Relaxed structures: P-3m1 Er2O2Se(01-11) on Fd-3m Si(100)

2 cells of Er2O2Se(01-11) on 4 of Si(100), with [2-1-10] along [011]; the film is strained by +2.9% and +1.9% in the plane and −1.7% along its normal. The learned potential PET-MAD placed the film on the substrate, for up to three pairs of terminations. DFT then relaxed up to 6 Å on each side of the interface, with the rest of the substrate held and the rest of the film rigid, and the same atoms of each slab alone.

The interface (28 Er, 8 H, 28 O, 14 Se and 68 Si atoms), relaxed in r2SCAN+rVV10:
146
Lattice="3.8403 0 0 0 15.3612 0 0 0 57.6" pbc="T T F"
H 1.923 1.659 6.888
H 1.923 5.5 6.888
H 1.923 9.34 6.888
H 1.923 13.18 6.888
H 1.915 3.691 8.037
H 1.915 7.531 8.037
H 1.915 11.371 8.037
H 1.915 15.211 8.037
Si 1.92 2.223 8.261
Si 1.92 6.063 8.261
Si 1.92 9.904 8.261
Si 1.92 13.744 8.261
Si 3.839 1.895 9.552
Si 3.839 5.736 9.552
Si 3.839 9.576 9.552
Si 3.839 13.416 9.552
Si 0 3.818 10.909
Si 0 7.658 10.909
Si 0 11.498 10.909
Si 0 15.339 10.909
Si 1.92 0.002 12.265
Si 1.92 3.842 12.265
Si 1.92 7.683 12.265
Si 1.92 11.523 12.265
Si 1.92 1.92 13.619
Si 1.92 5.76 13.619
Si 1.92 9.601 13.619
Si 1.92 13.441 13.619
Si 0 1.92 14.977
Si 0 5.76 14.977
Si 0 9.601 14.977
Si 0 13.441 14.977
Si 0 0 16.335
Si 0 3.84 16.335
Si 0 7.681 16.335
Si 0 11.521 16.335
Si 1.92 0 17.693
Si 1.92 3.84 17.693
Si 1.92 7.681 17.693
Si 1.92 11.521 17.693
Si 1.92 1.92 19.05
Si 1.92 5.76 19.05
Si 1.92 9.601 19.05
Si 1.92 13.441 19.05
Si 0 1.92 20.408
Si 0 5.76 20.408
Si 0 9.601 20.408
Si 0 13.441 20.408
Si 0 0 21.766
Si 0 3.84 21.766
Si 0 7.681 21.766
Si 0 11.521 21.766
Si 1.92 0 23.124
Si 1.92 3.84 23.124
Si 1.92 7.681 23.124
Si 1.92 11.521 23.124
Si 1.92 1.92 24.481
Si 1.92 5.76 24.481
Si 1.92 9.601 24.481
Si 1.92 13.441 24.481
Si 3.827 5.71 25.843
Si 0.012 13.39 25.843
Si 0.002 1.958 25.853
Si 3.837 9.641 25.854
Si 3.756 7.664 27.103
Si 0.081 15.342 27.104
Si 3.743 3.846 27.324
Si 0.095 11.527 27.325
Si 2.012 0.045 28.452
Si 1.823 7.726 28.452
Si 1.8 3.783 28.784
Si 2.037 11.461 28.785
Si 1.26 5.905 29.803
Si 2.56 13.585 29.806
Si 1.899 1.768 29.982
Si 1.942 9.446 29.985
O 1.085 6.367 31.462
O 2.726 14.048 31.467
Er 2.968 5.475 32.402
Er 0.842 13.157 32.402
Er 2.794 0.954 32.539
Se 0.967 3.354 32.523
Er 1.013 8.636 32.534
Se 2.841 11.036 32.524
O 2.932 7.57 33.221
O 0.876 15.251 33.223
O 2.889 5.131 34.572
O 0.919 12.812 34.573
Er 0.968 4.138 35.247
Er 2.839 11.818 35.248
Se 2.851 1.791 35.313
Se 0.956 9.471 35.311
Er 2.89 7.19 35.462
Er 0.917 14.87 35.463
O 0.965 6.213 36.179
O 2.842 13.894 36.18
O 0.943 3.654 37.422
O 2.863 11.334 37.422
Er 2.862 2.642 38.129
Er 0.942 10.322 38.129
Se 0.943 0.363 38.238
Se 2.863 8.043 38.238
Er 0.945 5.762 38.346
Er 2.865 13.443 38.346
O 2.865 4.751 39.053
O 0.944 12.432 39.053
O 2.863 2.186 40.308
O 0.943 9.866 40.308
Er 0.942 1.174 41.015
Er 2.862 8.854 41.015
Se 0.943 6.575 41.124
Se 2.863 14.256 41.124
Er 2.865 4.294 41.232
Er 0.945 11.975 41.232
O 0.944 3.284 41.939
O 2.865 10.964 41.939
O 0.943 0.718 43.193
O 2.863 8.398 43.193
Er 0.942 7.386 43.9
Er 2.862 15.067 43.9
Se 2.863 5.107 44.01
Se 0.943 12.788 44.01
Er 0.945 2.826 44.117
Er 2.865 10.507 44.117
O 2.865 1.815 44.824
O 0.944 9.496 44.824
O 0.943 6.977 46.112
O 2.863 14.657 46.112
Er 2.863 5.98 46.792
Er 0.943 13.66 46.792
Se 0.942 3.655 46.927
Se 2.862 11.336 46.927
Er 2.864 1.373 47.113
Er 0.944 9.054 47.113
O 0.944 0.36 47.827
O 2.865 8.041 47.827
O 2.863 5.451 48.937
O 0.943 13.131 48.937
Er 0.941 4.5 49.658
Er 2.861 12.18 49.658
Er 2.864 7.491 50.009
Er 0.944 15.171 50.009
Se 2.863 2.233 50.117
Se 0.943 9.914 50.117
O 0.945 6.506 50.573
O 2.865 14.187 50.573

The strained slab of P-3m1 Er2O2Se(01-11) alone (28 Er, 28 O and 14 Se atoms), relaxed in r2SCAN+rVV10:
70
Lattice="3.8403 0 0 0 15.3612 0 0 0 32" pbc="T T F"
O 0.936 6.553 6.728
O 2.856 14.234 6.728
Se 0.936 3.16 7.125
Se 2.856 10.84 7.125
Er 2.856 5.609 7.248
Er 0.936 13.289 7.248
Er 2.856 0.882 7.589
Er 0.936 8.563 7.589
O 2.856 7.628 8.281
O 0.936 15.309 8.281
O 2.856 5.043 9.387
O 0.936 12.724 9.387
Er 0.936 4.043 10.062
Er 2.856 11.723 10.062
Se 2.856 1.752 10.251
Se 0.936 9.433 10.251
Er 2.856 7.089 10.387
Er 0.936 14.77 10.387
O 0.936 6.11 11.046
O 2.856 13.79 11.046
O 0.935 3.589 12.297
O 2.855 11.27 12.297
Er 2.855 2.578 13.004
Er 0.934 10.258 13.004
Se 0.935 0.298 13.113
Se 2.855 7.979 13.113
Er 0.938 5.698 13.221
Er 2.858 13.379 13.221
O 2.857 4.687 13.928
O 0.937 12.368 13.928
O 2.855 2.121 15.182
O 0.935 9.802 15.182
Er 0.934 1.11 15.89
Er 2.855 8.79 15.89
Se 0.935 6.511 15.999
Se 2.855 14.192 15.999
Er 2.858 4.23 16.107
Er 0.938 11.911 16.107
O 0.937 3.219 16.813
O 2.857 10.9 16.813
O 0.935 0.653 18.068
O 2.855 8.334 18.068
Er 0.934 7.322 18.775
Er 2.855 15.003 18.775
Se 2.855 5.043 18.884
Se 0.935 12.724 18.884
Er 0.938 2.762 18.992
Er 2.858 10.443 18.992
O 2.857 1.751 19.699
O 0.937 9.432 19.699
O 0.935 6.912 20.987
O 2.856 14.593 20.987
Er 2.855 5.916 21.667
Er 0.935 13.596 21.667
Se 0.934 3.591 21.801
Se 2.855 11.272 21.801
Er 2.857 1.309 21.988
Er 0.936 8.99 21.988
O 0.937 0.296 22.701
O 2.857 7.977 22.701
O 2.855 5.387 23.811
O 0.935 13.067 23.811
Er 0.933 4.436 24.533
Er 2.853 12.116 24.533
Er 2.857 7.427 24.884
Er 0.936 15.107 24.884
Se 2.855 2.169 24.991
Se 0.935 9.85 24.991
O 0.937 6.442 25.448
O 2.857 14.122 25.448
